Relaxed structures: amorphous SiO2/HfO2 with an oxide layer of 75% Ta and 25% W

Each slab has the added oxide between SiO2 below and HfO2 above. Learned potentials melted, quenched and relaxed it. DFT then relaxed only its middle, for up to 12 steps.

A slab (Hf24O117Si24Ta6W2), relaxed in r2SCAN:
173
Lattice="10.5 0 0 0 10.5 0 0 0 30" pbc="T T F"
O 6.931 1.698 5.153
O 6.355 4.455 5.382
O 7.755 9.486 5.377
O 8.863 3.273 5.502
O 6.727 7.056 5.652
O 9.401 7.14 5.74
Si 7.271 3.165 5.797
Si 6.895 0.259 5.954
O 0.881 2.665 5.99
Si 8.002 7.991 6.038
O 5.298 10.439 5.956
O 4.234 6.1 6.067
Si 5.842 5.8 6.197
O 1.516 6.285 6.205
O 3.029 1.208 6.574
Si 10.006 3.238 6.639
O 3.01 3.944 6.597
Si 10.464 6.344 6.746
Si 2.876 5.554 6.79
Si 2.219 2.569 6.909
O 10.113 4.796 7.085
Si 4.367 0.51 7.16
O 7.133 3.147 7.409
O 7.339 0.576 7.513
O 8.03 8.326 7.623
O 6.109 5.636 7.785
O 9.803 2.257 7.957
O 5.075 1.674 8.062
O 4.183 9.731 8.122
O 10.271 7.116 8.17
Si 6.678 1.872 8.28
O 2.779 5.827 8.39
O 1.797 2.549 8.488
Si 8.895 7.682 8.828
Si 0.351 2.84 9.149
Si 6.278 6.33 9.238
O 5.457 7.719 9.214
O 0.708 4.42 9.475
O 7.879 6.547 9.456
Si 4.747 9.118 9.522
O 7.259 2.138 9.719
Si 2.212 5.053 9.701
O 9.163 8.739 10.02
O 3.409 4.039 10.172
O 5.832 10.063 10.303
O 5.643 5.434 10.437
O 3.521 8.925 10.548
O 10.406 2.269 10.582
O 1.948 6.067 10.937
O 1.013 8.985 10.979
Si 4.672 4.337 11.151
Si 7.107 2.458 11.281
Si 10.033 8.484 11.367
O 5.635 3.08 11.491
O 10.054 6.876 11.63
Si 2.409 9.428 11.586
O 8.336 3.386 11.777
Si 9.921 3.06 11.934
Si 6.214 10.285 11.873
O 7.24 1.035 12.028
O 2.477 0.444 12.105
Si 0.773 5.914 12.052
O 0.257 4.4 12.241
O 3.967 4.72 12.559
O 4.926 0.192 12.731
O 6.833 9.044 12.659
O 9.576 9.217 12.716
O 2.718 8.7 13.074
O 10.194 2.036 13.155
O 1.414 6.433 13.453
Ta 3.448 0.321 13.86
Si 4.244 5.095 14.105
O 7.958 7.039 14.064
Si 2.54 7.413 14.06
Hf 8.177 9.005 14.079
O 3.963 6.694 14.215
O 5.836 4.803 14.312
O 1.508 0.229 14.558
O 3.911 1.897 14.65
Ta 0.052 1.278 14.835
O 8.724 4.503 14.751
O 8.944 0.299 14.95
Ta 7.244 5.741 15.12
O 4.168 9.659 15.212
O 3.409 4.369 15.272
O 0.403 3.075 15.569
O 2.012 7.844 15.557
O 9.647 8.434 15.794
O 7.032 9.615 16
O 0.083 5.804 16.127
O 6.263 6.872 16.271
W 9.622 4.103 16.355
Hf 3.849 2.849 16.472
O 2.331 1.512 16.747
O 8.348 2.792 16.67
Ta 0.538 7.498 16.657
O 10.451 0.835 16.849
Hf 5.204 9.777 16.845
O 8.069 5.373 16.963
Hf 8.774 10.076 17.046
O 5.3 1.282 17.154
O 5.385 3.986 17.326
W 1.645 0.238 17.799
O 3.121 9.73 17.795
O 0.36 9.259 17.932
Hf 6.846 2.51 18.03
O 10.161 4.159 18.128
Hf 7.138 6.794 18.091
O 8.398 8.351 18.097
O 5.644 8.338 18.328
O 2.993 3.337 18.426
O 7.784 0.705 18.454
O 3.248 6.104 18.628
O 0.752 6.977 18.55
Ta 4.4 4.705 19.042
O 1.588 1.079 19.341
O 5.798 6.03 19.442
O 8.248 3.07 19.463
O 5.52 2.908 19.557
O 8.674 6.244 19.55
Hf 9.796 8.073 19.631
Hf 9.474 4.509 19.98
O 4.963 9.955 20.127
Ta 5.331 8.113 20.236
O 9.564 9.935 20.191
Hf 2.011 2.973 20.263
O 0.914 4.711 20.387
Hf 2.067 6.358 20.35
Hf 8.916 1.211 20.51
Hf 5.261 1.268 20.72
O 3.401 4.603 20.67
O 10.483 2.447 20.933
O 3.661 7.524 21.007
O 6.989 7.986 20.952
O 3.51 2.037 21.135
O 0.459 7.435 21.073
O 7.132 1.641 21.197
O 1.892 0.883 22.738
O 5.395 0.884 22.738
O 8.89 0.878 22.735
O 1.887 6.132 22.736
O 5.393 6.135 22.733
O 8.896 6.128 22.734
O 1.893 3.409 22.927
O 5.392 3.41 22.924
O 8.892 3.404 22.93
O 1.893 8.659 22.927
O 5.392 8.661 22.925
O 8.894 8.655 22.927
Hf 0.143 2.29 23.219
Hf 3.642 2.293 23.219
Hf 7.141 2.291 23.22
Hf 0.142 7.539 23.22
Hf 3.641 7.544 23.216
Hf 7.141 7.542 23.215
Hf 1.892 4.876 24.318
Hf 5.393 4.877 24.315
Hf 8.893 4.875 24.318
Hf 1.893 10.126 24.319
Hf 5.393 10.127 24.318
Hf 8.892 10.124 24.318
O 0.14 0.916 24.69
O 3.643 0.918 24.69
O 7.143 0.918 24.694
O 0.144 3.725 24.745
O 3.643 3.727 24.744
O 7.139 3.728 24.745
O 0.14 6.166 24.695
O 3.641 6.168 24.686
O 7.142 6.169 24.686
O 0.143 8.975 24.746
O 3.644 8.976 24.746
O 7.141 8.976 24.741

A slab (Hf24O117Si24Ta6W2), relaxed in r2SCAN:
173
Lattice="10.5 0 0 0 10.5 0 0 0 30" pbc="T T F"
O 0.493 5.216 5.153
O 2.573 7.153 5.341
O 10.473 7.84 5.596
O 10.097 2.412 5.756
Si 1.056 6.641 5.778
O 5.292 7.533 5.86
O 3.752 9.564 5.893
O 7.954 8.522 6.006
Si 0.107 3.94 6.145
O 7.368 5.939 6.22
Si 3.743 7.962 6.193
O 5.491 1.182 6.359
Si 6.806 7.455 6.476
Si 9.496 8.738 6.548
O 10.063 10.273 6.483
O 2.925 1.389 6.632
Si 4.159 0.345 6.785
O 1.523 3.655 6.849
O 8.011 1.134 6.893
Si 9.605 1.288 6.865
O 6.892 3.44 7.013
O 9.396 4.462 7.082
Si 7.82 4.749 7.246
Si 6.64 1.864 7.29
O 1.114 6.364 7.37
Si 2.595 2.684 7.522
O 3.906 3.559 7.841
O 3.295 7.754 7.757
O 6.683 7.696 8.088
O 9.544 8.254 8.109
O 5.128 5.672 8.309
O 4.412 10.347 8.321
O 10.08 1.79 8.359
Si 2.109 6.927 8.502
O 7.615 5.301 8.764
O 6.284 1.548 8.856
O 2.072 2.208 8.959
Si 4.027 4.717 8.962
Si 6.416 6.373 8.972
O 2.7 5.603 9.215
Si 10.485 8.782 9.348
Si 0.693 1.413 9.431
O 0.644 10.273 9.36
O 1.275 7.815 9.54
Si 5.243 0.54 9.594
O 4.46 4.18 10.438
O 9.423 8.57 10.518
O 4.145 1.16 10.604
O 6.416 6.639 10.557
O 6.238 10.236 10.636
O 0.16 2.066 10.791
O 8.251 1.336 11.534
O 1.948 0.252 11.793
O 2.651 2.919 11.819
Si 3.625 4.235 11.844
Si 7.187 0.172 11.901
Si 3.151 1.356 11.875
Si 9.662 1.985 12.055
O 3.173 5.785 12.072
Si 6.902 6.372 12.084
Si 9.139 8.393 12.077
O 8.409 6.954 12.362
O 7.974 9.405 12.482
O 2.51 8.396 12.559
O 9.357 3.46 12.68
O 6.892 4.838 12.652
O 0.028 8.792 12.8
O 5.663 7.038 12.908
Si 1.45 9.596 12.868
O 6.378 0.597 13.238
O 10.376 1.126 13.214
O 3.88 1.068 13.29
O 4.406 3.985 13.256
Ta 3.785 7.226 13.257
O 0.838 4.66 13.947
Si 9.885 4.011 14.117
O 4.474 8.926 14.222
Ta 6.032 4.242 14.26
O 1.662 10.165 14.377
Ta 5.012 0.114 14.508
O 8.95 5.183 14.745
O 6.825 2.688 14.828
O 3.274 6.398 14.787
O 2.093 2.539 15.009
Ta 0.783 1.249 15.053
O 9.78 2.703 15.157
Hf 2.355 4.588 15.193
O 6.513 5.579 15.381
O 9.592 0.018 15.536
Hf 8.042 1.276 15.672
O 4.426 3.925 15.816
O 6.537 10.381 15.829
W 8.281 6.381 16.031
O 4.254 0.979 16.108
O 7.026 7.806 16.084
O 9.612 7.6 16.194
O 1.439 4.887 16.791
O 1.006 0.825 16.917
Ta 4.25 2.562 17.073
O 1.658 8.564 17.07
O 4.613 8.567 17.103
Hf 10.352 9.414 17.066
O 7.992 1.772 17.467
O 8.316 5.613 17.541
W 6.508 8.913 17.5
O 8.248 9.425 17.726
O 2.641 2.763 17.858
Ta 3.112 7.845 18.025
O 3.487 6.032 18.109
O 5.398 2.812 18.558
O 6.534 7.553 18.684
O 5.796 10.288 18.741
Hf 1.863 4.883 18.779
O 0.172 10.219 18.915
Hf 1.362 1.438 19.02
O 0.402 3.324 19.024
O 1.101 6.731 19.005
Hf 7.086 1.526 19.227
O 3.487 8.642 19.655
O 3.047 0.815 19.828
O 7.874 3.074 20.081
O 3.206 4.076 20.087
O 8.033 0.311 20.336
O 8.753 8.152 20.373
O 8.737 5.555 20.463
Hf 7.105 6.933 20.522
Hf 4.581 10.133 20.479
Hf 4.936 3.541 20.574
Hf 9.665 3.624 20.597
Hf 10.367 6.856 20.567
Hf 9.736 10.039 20.673
O 0.293 1.513 20.884
O 5.608 1.556 20.926
O 5.982 5.185 21.001
O 0.703 5.029 21.053
O 5.975 8.567 21.099
O 0.683 8.605 21.154
O 4.644 3.335 22.712
O 9.896 3.33 22.702
O 4.643 6.831 22.712
O 9.893 6.829 22.703
O 4.644 10.332 22.71
O 9.894 10.329 22.706
O 1.925 3.327 22.906
O 7.174 3.328 22.897
O 1.924 6.83 22.907
O 7.17 6.826 22.904
O 1.924 10.328 22.909
O 7.173 10.328 22.896
Hf 0.811 1.578 23.191
Hf 6.059 1.577 23.187
Hf 0.811 5.078 23.188
Hf 6.057 5.076 23.195
Hf 0.81 8.577 23.191
Hf 6.059 8.578 23.189
Hf 3.396 3.328 24.298
Hf 8.647 3.325 24.287
Hf 3.396 6.828 24.299
Hf 8.648 6.824 24.288
Hf 3.398 10.328 24.297
Hf 8.645 10.326 24.288
O 2.251 1.578 24.723
O 4.694 1.581 24.664
O 7.5 1.575 24.711
O 9.942 1.58 24.662
O 2.251 5.079 24.718
O 4.694 5.079 24.674
O 7.501 5.074 24.716
O 9.943 5.075 24.659
O 2.252 8.579 24.722
O 4.696 8.581 24.668
O 7.502 8.579 24.711
O 9.943 8.574 24.662

A slab (Hf24O117Si24Ta6W2), relaxed in r2SCAN:
173
Lattice="10.5 0 0 0 10.5 0 0 0 30" pbc="T T F"
O 1.396 0.926 5.266
O 4.021 1.155 5.308
O 2.792 8.955 5.313
O 6.609 2.054 5.462
O 0.823 3.657 5.572
Si 2.76 0.124 5.726
O 9.337 1.757 5.713
O 4.731 3.863 5.836
O 4.261 6.503 5.763
Si 0.438 2.083 5.956
Si 5.057 2.26 5.994
Si 2.963 7.455 6.144
O 1.676 6.366 6.161
O 9.622 5.495 6.373
Si 7.914 2.068 6.467
Si 0.707 5.04 6.51
Si 5.08 5.308 6.561
O 6.716 5.609 6.574
Si 8.201 5.135 7.143
O 8.079 3.522 7.171
O 2.84 0.066 7.346
O 0.707 1.94 7.538
O 5.08 1.998 7.607
O 3.342 8.028 7.621
O 7.493 1.018 7.657
O 5.368 9.921 7.92
O 1.086 4.467 8.022
O 4.499 5.243 8.091
Si 3.788 9.513 8.114
Si 6.01 0.874 8.336
O 8.447 5.785 8.6
Si 0.792 3.009 8.741
Si 4.697 5.573 9.615
O 3.522 9.425 9.742
O 10.07 2.627 9.796
O 6.08 1.219 9.916
O 1.924 2.64 9.879
O 6.221 5.976 9.866
Si 7.797 6.128 10.063
O 3.868 6.86 10.101
O 4.261 4.188 10.321
O 8.159 7.659 10.533
Si 4.237 8.314 10.709
O 5.804 8.707 10.657
Si 0.719 2.182 10.916
O 8.13 5.094 11.281
Si 7.261 8.765 11.339
O 7.76 10.333 11.315
O 0.934 0.636 11.403
Si 6.814 1.176 11.372
O 7.555 2.58 11.754
Si 4.187 4.095 11.921
O 0.542 3.082 12.221
Si 7.295 4.12 12.293
O 3.033 5.168 12.277
O 3.859 8.171 12.278
O 5.701 4.415 12.365
O 5.738 0.998 12.577
O 3.733 2.731 12.638
O 3.257 0.256 12.733
O 0.744 6.694 12.703
Si 1.655 0.147 12.783
O 7.105 8.353 12.899
O 1.4 9.128 13.202
Si 4.322 1.339 13.255
Si 1.928 5.732 13.262
O 9.446 8.524 13.551
Si 0.413 7.961 13.67
O 7.691 4.443 13.839
O 1.12 1.088 13.978
W 4.446 7.921 14.071
Ta 0.529 2.889 14.151
O 1.23 4.656 14.2
O 5.573 6.652 14.151
Si 7.99 8.518 14.243
O 2.76 6.685 14.294
O 5.254 9.401 14.428
O 9.286 2.746 14.567
O 4.33 1.514 14.881
O 7.86 9.963 15.037
O 0.612 7.566 15.272
O 7.896 7.361 15.373
Ta 7.962 3.805 15.64
O 3.781 7.962 15.921
O 1.118 2.849 15.984
O 7.395 2.145 16.232
W 2.175 7.122 16.23
O 2.434 0.416 16.536
O 6.771 5.126 16.595
Ta 7.935 0.295 16.708
O 9.736 0.841 16.82
Ta 4.195 1.381 16.78
O 9.258 4.289 16.865
O 2.282 5.521 16.905
O 4.999 3.038 17.035
O 5.774 0.303 17.102
Ta 1.07 1.49 17.24
Ta 7.316 7.01 17.197
O 5.947 8.209 17.34
O 8.336 9.029 17.548
O 2.014 8.159 17.658
O 2.788 2.423 17.979
Hf 5.693 4.285 18.423
O 8.63 6.46 18.555
O 0.392 2.891 18.672
O 3.887 0.256 18.813
O 6.24 6.2 18.771
Hf 5.647 9.552 18.846
O 0.85 0.394 18.925
O 7.621 0.561 18.872
Hf 9.368 4.292 18.941
O 7.465 3.559 19.041
O 3.895 5.078 19.012
O 0.578 5.454 19.019
Hf 2.127 4.155 19.071
O 0.293 8.494 19.329
Hf 2.229 9.263 19.395
O 4.21 8.303 19.519
Hf 8.963 9.276 19.557
O 7.033 8.528 19.924
O 5.373 2.761 19.983
Hf 7.324 1.87 20.371
Hf 7.485 6.602 20.447
Hf 3.908 1.471 20.493
Hf 0.423 1.601 20.504
O 9.221 2.703 20.502
Hf 3.901 6.534 20.485
Hf 0.367 6.836 20.516
O 2.222 2.707 20.552
O 5.691 0.321 20.843
O 2.181 7.788 20.756
O 9.313 0.195 20.934
O 2.23 5.329 20.923
O 9.141 5.33 20.855
O 2.259 0.126 20.991
O 5.697 5.637 21.047
O 9.124 7.84 20.968
O 0.448 1.342 22.595
O 3.958 1.342 22.597
O 7.447 1.343 22.598
O 0.452 6.593 22.595
O 3.956 6.591 22.596
O 7.45 6.593 22.596
O 0.452 4.062 22.784
O 3.954 4.061 22.786
O 7.456 4.062 22.788
O 0.448 9.313 22.798
O 3.952 9.312 22.795
O 7.446 9.311 22.797
Hf 2.204 5.176 23.073
Hf 5.704 5.179 23.073
Hf 9.204 5.177 23.074
Hf 2.2 10.424 23.079
Hf 5.7 10.429 23.084
Hf 9.197 10.425 23.081
Hf 0.45 2.589 24.178
Hf 3.952 2.59 24.18
Hf 7.452 2.591 24.182
Hf 0.449 7.836 24.184
Hf 3.95 7.837 24.184
Hf 7.447 7.836 24.185
O 2.2 1.29 24.551
O 5.701 1.294 24.561
O 9.197 1.291 24.554
O 2.201 3.732 24.598
O 5.703 3.737 24.599
O 9.205 3.735 24.604
O 2.2 6.537 24.551
O 5.701 6.539 24.555
O 9.2 6.539 24.553
O 2.2 8.98 24.607
O 5.697 8.983 24.613
O 9.196 8.981 24.609

A slab (Hf24O117Si24Ta6W2), relaxed in r2SCAN:
173
Lattice="10.5 0 0 0 10.5 0 0 0 30" pbc="T T F"
O 1.267 0.123 5.227
O 0.49 7.967 5.332
O 6.557 0.323 5.422
O 2.345 2.781 5.399
O 3.813 0.568 5.539
O 9.202 10.196 5.468
O 9.549 5.747 5.72
O 5.148 8.707 5.828
Si 0.176 9.542 5.799
Si 2.338 1.19 5.857
O 1.743 5.409 5.884
O 7.135 4.186 6.045
O 4.388 4.452 6.112
Si 0.481 6.482 6.117
O 7.004 6.656 6.141
Si 5.132 10.328 6.084
Si 2.765 4.144 6.254
Si 8.097 5.47 6.421
Si 7.849 10.387 6.352
Si 6.256 7.944 6.759
Si 5.749 4.013 6.936
O 7.51 8.94 7.023
O 1.971 1.234 7.44
O 0.181 9.492 7.413
O 5.652 2.505 7.49
O 7.8 0.941 7.614
O 5.297 0.058 7.71
O 0.517 6.892 7.691
O 2.685 3.723 7.825
O 8.501 5.274 7.996
O 5.387 7.601 8.09
Si 6.307 1.23 8.261
O 5.978 4.854 8.326
Si 0.326 8.301 8.482
Si 2.272 2.344 8.57
Si 7.295 5.294 9.147
O 1.784 8.325 9.259
O 3.548 1.789 9.465
Si 5.404 7.526 9.683
O 9.741 8.219 9.673
O 6.583 1.399 9.825
O 1.343 2.348 9.896
O 6.738 6.602 9.974
O 3.947 6.939 10.156
O 7.821 4.261 10.255
O 5.592 9.012 10.326
Si 2.392 7.359 10.417
O 8.529 10.2 10.628
O 1.39 6.075 10.672
Si 2.602 1.421 10.815
Si 7.559 0.91 11.027
Si 9.283 8.872 11.078
O 1.522 0.204 11.154
O 3.926 0.464 11.404
O 8.519 2.094 11.539
Si 5.159 10.026 11.527
Si 8.531 3.704 11.574
O 10.007 4.342 11.742
O 2.344 8.212 11.793
Si 0.733 5.39 11.993
O 8.434 7.798 11.966
O 6.488 0.314 12.093
Si 1.527 9.533 12.236
O 2.567 2.312 12.275
O 10.411 9.153 12.261
O 4.791 8.983 12.739
O 7.502 4.011 12.826
O 1.945 4.771 12.847
O 0.07 6.535 12.963
O 5.998 6.563 13.071
O 4.566 3.981 13.636
W 9.139 7.449 13.734
O 2.07 9.86 13.738
Ta 2.751 3.322 13.778
Ta 6.213 4.895 13.835
Ta 5.781 8.267 14.085
O 7.59 8.61 14.24
O 8.304 6.046 14.306
O 3.021 1.607 14.947
O 1.349 3.621 15.114
O 10.1 8.203 15.091
O 4.869 7.104 15.228
O 5.032 9.793 15.275
Ta 2.773 10.346 15.446
O 6.245 4.736 15.68
O 2.925 5.465 15.822
O 2.526 8.1 15.948
Si 3.617 6.878 16.209
O 1.13 10.157 16.365
O 5.782 1.8 16.554
Ta 1.3 4.734 16.676
O 8.256 3.596 16.823
O 0.352 6.341 16.753
Ta 0.635 8.337 16.841
W 5.737 0.139 16.884
Si 7.196 4.8 17.011
O 7.447 10.131 17.005
O 7.832 6.291 17.056
O 3.709 10.472 17.245
O 4.228 6.893 17.663
O 0.591 3.368 17.776
O 9.563 8.571 17.964
O 2.34 5.054 18.339
Hf 9.162 2.881 18.423
O 6.403 4.652 18.434
O 1.56 8.148 18.547
O 9.954 1.01 18.618
Hf 8.56 6.907 18.76
O 5.644 10.373 18.784
O 1.977 1.387 19.01
O 7.586 1.6 19.041
O 9.12 4.883 19.019
Hf 8.402 10.203 19.035
Hf 2.791 3.273 19.321
O 7.308 8.335 19.286
Hf 3.493 0.073 19.379
O 4.417 2.061 19.493
Hf 3.443 6.572 19.459
O 3.868 8.6 19.605
O 4.075 4.643 20.108
O 10.106 6.838 20.256
Hf 0.53 1.241 20.417
Hf 6.047 4.916 20.368
Hf 6.101 1.435 20.458
O 9.823 2.975 20.511
O 5.231 6.774 20.518
Hf 0.847 8.393 20.465
Hf 5.691 8.746 20.493
O 9.927 9.897 20.471
O 7.768 6.072 20.828
Hf 9.626 4.975 20.924
O 1.968 10.169 20.907
O 7.282 10.254 20.929
O 1.891 3.051 20.993
O 6.976 3.221 21.03
O 2.128 6.854 20.995
O 4.699 10.47 21.04
O 0.765 1.419 22.616
O 6.011 1.425 22.622
O 0.756 4.923 22.62
O 6.008 4.919 22.607
O 0.758 8.413 22.622
O 6.011 8.414 22.615
O 3.289 1.417 22.815
O 8.537 1.421 22.81
O 3.282 4.919 22.808
O 8.535 4.921 22.819
O 3.286 8.417 22.81
O 8.536 8.422 22.823
Hf 2.172 3.168 23.099
Hf 7.421 3.171 23.1
Hf 2.168 6.668 23.104
Hf 7.423 6.67 23.1
Hf 2.173 10.167 23.101
Hf 7.424 10.171 23.105
Hf 4.757 1.418 24.204
Hf 10.008 1.421 24.199
Hf 4.759 4.918 24.192
Hf 10.006 4.92 24.207
Hf 4.757 8.415 24.197
Hf 10.009 8.419 24.209
O 0.801 3.172 24.572
O 3.61 3.17 24.625
O 6.051 3.175 24.572
O 8.859 3.169 24.629
O 0.8 6.671 24.582
O 3.61 6.668 24.624
O 6.05 6.665 24.568
O 8.858 6.671 24.634
O 0.802 10.17 24.572
O 3.611 10.166 24.628
O 6.05 10.168 24.573
O 8.862 10.177 24.633

A slab (Hf24O117Si24Ta6W2), relaxed in r2SCAN:
173
Lattice="10.5 0 0 0 10.5 0 0 0 30" pbc="T T F"
O 7.506 3.908 5.101
O 5.923 6.235 5.29
O 10.264 2.8 5.378
Si 8.931 3.667 5.887
O 4.933 3.802 5.934
Si 6.281 4.722 5.862
O 3.517 6.931 5.919
O 5.306 8.948 5.932
O 1.143 0.468 6.008
O 2.437 2.69 6.015
O 4.754 1.205 6.226
O 9.44 5.187 6.197
Si 5.055 7.336 6.156
Si 0.943 2.064 6.293
O 1.452 8.335 6.414
Si 3.985 2.627 6.563
O 1.377 5.684 6.739
Si 2.263 7.018 6.923
Si 4.836 10.209 6.891
Si 1.723 9.815 6.993
O 8.547 2.899 7.27
O 3.308 9.922 7.318
O 6.855 5.044 7.351
Si 10.419 5.594 7.418
O 5.298 7.05 7.743
O 0.447 2.175 7.863
O 3.798 2.827 8.167
O 10.167 6.987 8.194
O 5.816 10.239 8.197
Si 6.586 6.3 8.335
Si 9.658 3 8.448
O 7.691 7.498 8.4
O 1.031 9.946 8.415
O 2.628 7.058 8.503
O 10.247 4.505 8.6
O 8.655 9.53 8.808
Si 9.082 7.941 9.003
O 6.189 2.867 9.293
Si 7.044 9.855 9.256
Si 4.597 2.967 9.573
O 8.893 2.606 9.797
O 6.608 5.948 9.902
Si 1.234 9.953 10.049
O 7.242 0.648 10.15
Si 2.84 7.304 10.07
Si 7.364 2.23 10.222
O 4.234 4.402 10.22
O 6.546 8.709 10.299
O 2.284 8.778 10.425
O 1.636 0.911 10.64
O 4.067 1.827 10.611
O 8.759 7.43 10.608
O 2.182 5.963 10.723
O 4.315 7.368 10.73
Si 7.076 7.253 10.797
O 10.412 9.363 10.837
Si 3.151 4.824 11.364
Si 2.69 1.843 11.5
O 7.051 2.64 11.735
O 2.336 3.448 11.7
O 6.396 6.9 12.216
O 0.244 6.616 12.268
Si 4.76 7.024 12.267
W 10.117 8.181 12.363
O 3.973 5.612 12.576
O 6.007 0.085 12.99
O 2.798 1.209 12.97
O 8.584 8.037 13.265
O 4.467 8.265 13.268
Ta 6.749 1.878 13.444
O 8.477 0.864 13.612
O 0.679 8.885 13.657
O 4.949 2.365 13.883
Si 5.259 9.535 13.965
O 7.558 3.517 14.166
Si 3.67 1.454 14.345
O 4.172 10.446 14.789
O 6.428 8.808 14.883
O 7.365 5.983 15.209
Ta 7.968 7.78 15.338
O 9.237 9.402 15.306
Si 7.891 4.449 15.407
W 8.552 0.661 15.475
O 6.852 1.249 15.483
O 2.854 2.263 15.475
O 9.95 7.011 15.466
O 2.527 7.928 15.586
O 9.832 1.886 15.716
Ta 0.757 8.602 15.674
O 9.461 4.58 15.803
O 1.861 5.474 16.319
O 1.024 10.232 16.472
O 4.274 5.186 16.589
O 7.28 3.765 16.745
Ta 0.112 5.61 16.861
Ta 3.527 6.869 16.861
Hf 2.943 3.588 16.985
O 7.965 8.069 17.166
O 8.585 0.315 17.346
O 0.822 3.473 17.315
O 4.891 8.019 17.344
Hf 0.224 1.347 17.504
O 0.538 7.687 17.452
O 4.63 2.711 17.648
Ta 6.177 3.51 18.212
O 2.013 1.757 18.578
O 2.77 7.034 18.575
O 6.029 5.227 18.84
O 10.264 5.322 18.755
Hf 8.168 9.245 18.84
O 10.352 10.214 18.9
O 6.289 10.273 18.929
O 2.734 4.422 19.004
O 2.957 9.705 19.133
O 9.844 2.242 19.177
Hf 4.861 8.818 19.245
Hf 1.202 8.629 19.267
O 7.036 2.51 19.512
Hf 0.99 3.496 19.461
O 6.804 7.924 19.719
O 9.543 7.992 19.77
Hf 2.891 0.901 20.423
O 4.488 2.01 20.396
Hf 2.978 5.902 20.451
O 4.48 7.311 20.509
Hf 10.11 0.838 20.617
Hf 6.19 0.996 20.553
Hf 6.264 6.161 20.576
Hf 9.947 6.248 20.586
O 1.338 7.261 20.67
O 8.211 10.466 20.818
O 1.244 2.112 20.96
O 1.054 4.834 21.032
O 8.159 5.332 20.973
O 1.15 10.015 21.032
O 4.691 10.056 21.029
O 4.654 4.899 21.102
O 2.904 0.82 22.692
O 6.405 0.824 22.692
O 9.905 0.819 22.693
O 2.903 6.068 22.676
O 6.401 6.072 22.675
O 9.907 6.068 22.679
O 2.904 3.538 22.876
O 6.406 3.543 22.878
O 9.908 3.538 22.874
O 2.903 8.793 22.883
O 6.405 8.797 22.886
O 9.903 8.793 22.883
Hf 1.156 4.655 23.157
Hf 4.654 4.654 23.157
Hf 8.158 4.655 23.155
Hf 1.154 9.907 23.174
Hf 4.654 9.907 23.174
Hf 8.155 9.909 23.176
Hf 2.905 2.07 24.274
Hf 6.406 2.072 24.273
Hf 9.907 2.073 24.273
Hf 2.903 7.314 24.265
Hf 6.404 7.315 24.265
Hf 9.904 7.316 24.266
O 4.655 0.773 24.649
O 1.157 6.019 24.634
O 4.653 6.018 24.633
O 8.152 6.02 24.629
O 1.158 0.773 24.65
O 8.155 0.775 24.651
O 1.155 3.217 24.692
O 4.654 3.216 24.69
O 8.158 3.217 24.688
O 1.152 8.46 24.696
O 4.652 8.459 24.694
O 8.155 8.461 24.698
